Relaxed structures from a DFT study of the etch step HF(g) → F (on 2 Sr) + H (on 1 OH) (HF splitting its H-F bond, starting over Sr and O) on hydroxylated tetragonal SrTiO3(001), SrO-ended, with 3.3 OH that bridge two Sr and 3.3 lattice OH per nm²

They can include metastable forms and reference structures, such as a clean host or a free molecule. Learned potentials proposed many of the starting structures, and made any amorphous part.

A slab (FH17O64Sr24Ti16), relaxed in r2SCAN+rVV10 with the first 52 atoms held:
122
Lattice="11.0046 0 0 0 11.0046 0 0 0 27.5" pbc="T T F"
H 7.202 3.811 6.001
H 1.052 4.454 6.001
H 1.699 9.312 6
H 6.559 9.95 6.001
O 7.132 3.881 6.954
O 1.125 4.382 6.954
O 1.627 9.383 6.953
O 6.628 9.88 6.954
H 2.567 8.441 7.75
H 5.689 10.823 7.749
H 8.071 2.937 7.75
H 0.185 5.322 7.752
O 5.189 0.32 8.47
O 8.568 2.433 8.471
O 10.689 5.822 8.472
O 3.065 7.939 8.47
Sr 2.659 0.046 8.571
O 10.838 0.168 8.592
O 2.918 2.586 8.591
Sr 0.096 2.71 8.569
Sr 5.461 2.849 8.569
Sr 2.797 5.41 8.571
Sr 8.16 5.549 8.572
O 5.336 5.67 8.591
O 8.421 8.091 8.593
Sr 5.598 8.211 8.57
Sr 10.963 8.352 8.569
Sr 8.299 10.91 8.571
O 6.912 4.096 10.231
O 1.341 4.164 10.23
O 1.41 9.598 10.231
O 6.843 9.667 10.232
Ti 10.989 0.018 10.427
O 6.875 1.38 10.446
Ti 2.769 2.735 10.428
O 9.629 4.127 10.438
Ti 5.487 5.519 10.428
O 1.373 6.882 10.445
Ti 8.273 8.237 10.431
O 4.128 9.629 10.438
Ti 5.491 0.014 10.511
O 1.373 1.379 10.488
Ti 8.268 2.739 10.513
O 4.128 4.127 10.488
Ti 10.993 5.516 10.512
O 6.875 6.882 10.488
Ti 2.765 8.243 10.513
O 9.63 9.63 10.49
O 4.135 1.363 10.721
O 9.615 1.387 10.721
O 4.112 6.889 10.72
O 9.636 6.866 10.723
Sr 2.741 0.038 12.433
Sr 0.042 2.763 12.435
Sr 5.475 2.8 12.43
O 2.588 2.911 12.415
O 8.131 2.894 12.423
O 5.661 5.328 12.413
O 0.135 5.363 12.422
Sr 2.776 5.459 12.433
Sr 8.204 5.53 12.438
Sr 5.554 8.228 12.434
Sr 10.964 8.26 12.438
O 2.597 8.425 12.436
O 8.136 8.45 12.441
O 5.632 10.841 12.427
O 0.145 10.798 12.484
Sr 8.252 10.968 12.451
O 4.153 1.382 14.139
O 9.672 1.384 14.148
O 4.131 6.9 14.135
O 9.655 6.894 14.147
Ti 10.988 0.025 14.338
O 1.398 1.353 14.331
O 4.122 4.134 14.335
O 6.882 6.855 14.298
Ti 5.483 0.009 14.366
O 6.904 1.359 14.354
Ti 2.762 2.745 14.415
Ti 8.246 2.721 14.365
O 9.627 4.137 14.411
Ti 5.467 5.536 14.394
Ti 10.97 5.529 14.354
O 1.391 6.854 14.388
Ti 2.718 8.251 14.378
Ti 8.247 8.236 14.463
O 4.109 9.652 14.451
O 6.916 4.063 14.608
O 1.338 4.161 14.597
O 6.827 9.648 14.63
O 9.636 9.677 14.565
O 1.381 9.578 14.676
O 5.357 5.631 16.247
Sr 2.691 0.087 16.283
O 2.909 2.63 16.251
Sr 0.098 2.836 16.31
Sr 5.441 2.885 16.292
Sr 2.806 5.405 16.276
Sr 8.117 5.508 16.301
O 8.282 7.975 16.257
Sr 5.556 8.156 16.283
O 0.099 0.409 16.396
O 5.257 0.383 16.377
O 8.562 2.412 16.37
O 10.67 5.788 16.391
O 3.04 7.897 16.372
Sr 10.878 8.337 16.448
Sr 8.197 10.825 16.478
H 8.06 2.9 17.102
H 0.2 5.355 17.136
H 2.584 8.439 17.105
H 5.609 10.815 17.139
H 10.795 10.876 17.16
O 7.129 3.826 17.915
O 1.169 4.474 17.935
O 1.747 9.433 17.853
O 6.371 9.774 17.926
F 9.781 9.872 17.948
H 1.594 9.419 18.799
H 7.204 3.743 18.867
H 1.117 4.532 18.89
H 6.504 9.782 18.874

A slab (FH17O64Sr24Ti16), relaxed in r2SCAN+rVV10 with the first 52 atoms held:
122
Lattice="11.0046 0 0 0 11.0046 0 0 0 27.5" pbc="T T F"
H 7.202 3.811 6.001
H 1.052 4.454 6.001
H 1.699 9.312 6
H 6.559 9.95 6.001
O 7.132 3.881 6.954
O 1.125 4.382 6.954
O 1.627 9.383 6.953
O 6.628 9.88 6.954
H 2.567 8.441 7.75
H 5.689 10.823 7.749
H 8.071 2.937 7.75
H 0.185 5.322 7.752
O 5.189 0.32 8.47
O 8.568 2.433 8.471
O 10.689 5.822 8.472
O 3.065 7.939 8.47
Sr 2.659 0.046 8.571
O 10.838 0.168 8.592
O 2.918 2.586 8.591
Sr 0.096 2.71 8.569
Sr 5.461 2.849 8.569
Sr 2.797 5.41 8.571
Sr 8.16 5.549 8.572
O 5.336 5.67 8.591
O 8.421 8.091 8.593
Sr 5.598 8.211 8.57
Sr 10.963 8.352 8.569
Sr 8.299 10.91 8.571
O 6.912 4.096 10.231
O 1.341 4.164 10.23
O 1.41 9.598 10.231
O 6.843 9.667 10.232
Ti 10.989 0.018 10.427
O 6.875 1.38 10.446
Ti 2.769 2.735 10.428
O 9.629 4.127 10.438
Ti 5.487 5.519 10.428
O 1.373 6.882 10.445
Ti 8.273 8.237 10.431
O 4.128 9.629 10.438
Ti 5.491 0.014 10.511
O 1.373 1.379 10.488
Ti 8.268 2.739 10.513
O 4.128 4.127 10.488
Ti 10.993 5.516 10.512
O 6.875 6.882 10.488
Ti 2.765 8.243 10.513
O 9.63 9.63 10.49
O 4.135 1.363 10.721
O 9.615 1.387 10.721
O 4.112 6.889 10.72
O 9.636 6.866 10.723
Sr 2.699 0.028 12.435
Sr 0.049 2.724 12.435
Sr 5.475 2.797 12.431
O 2.592 2.93 12.412
O 8.119 2.894 12.424
O 5.665 5.346 12.414
O 0.123 5.362 12.423
Sr 2.779 5.456 12.432
Sr 8.21 5.493 12.438
Sr 5.511 8.218 12.432
Sr 0.003 8.292 12.449
O 2.622 8.423 12.426
O 0.117 10.812 12.441
O 5.658 10.839 12.436
Sr 8.296 10.999 12.443
O 8.106 8.464 12.483
O 4.131 1.364 14.135
O 9.613 1.372 14.148
O 4.11 6.882 14.139
O 9.595 6.882 14.147
O 1.378 1.396 14.298
O 4.127 4.127 14.335
O 1.362 6.893 14.35
O 6.864 6.897 14.331
Ti 8.27 8.231 14.337
O 6.874 1.399 14.392
Ti 2.785 2.721 14.395
Ti 8.274 2.717 14.354
O 9.63 4.132 14.413
Ti 5.489 5.513 14.416
Ti 11.001 5.522 14.363
Ti 2.754 8.236 14.367
Ti 5.521 10.998 14.376
Ti 0.004 0.021 14.461
O 4.143 9.619 14.451
O 6.913 4.093 14.598
O 1.335 4.19 14.608
O 1.424 9.608 14.631
O 9.617 9.592 14.561
O 6.87 9.68 14.675
O 2.895 2.624 16.246
Sr 2.695 0.097 16.284
O 10.977 0.279 16.256
Sr 0.134 2.744 16.3
Sr 5.444 2.851 16.275
Sr 2.805 5.374 16.292
Sr 8.156 5.418 16.31
O 5.343 5.627 16.252
Sr 5.561 8.168 16.281
O 5.216 0.362 16.373
O 8.591 2.474 16.391
O 10.701 5.853 16.37
O 8.158 7.848 16.396
O 3 7.875 16.376
Sr 8.37 10.929 16.445
Sr 0.044 8.441 16.481
H 8.054 2.903 17.137
H 0.191 5.359 17.102
H 2.64 8.446 17.138
H 5.667 10.822 17.105
H 8.455 8.389 17.16
O 7.084 3.783 17.934
O 1.118 4.424 17.914
O 1.877 9.481 17.925
O 6.503 9.822 17.851
F 9.467 9.398 17.951
H 6.669 9.835 18.795
H 7.135 3.728 18.889
H 1.046 4.499 18.867
H 1.752 9.466 18.874
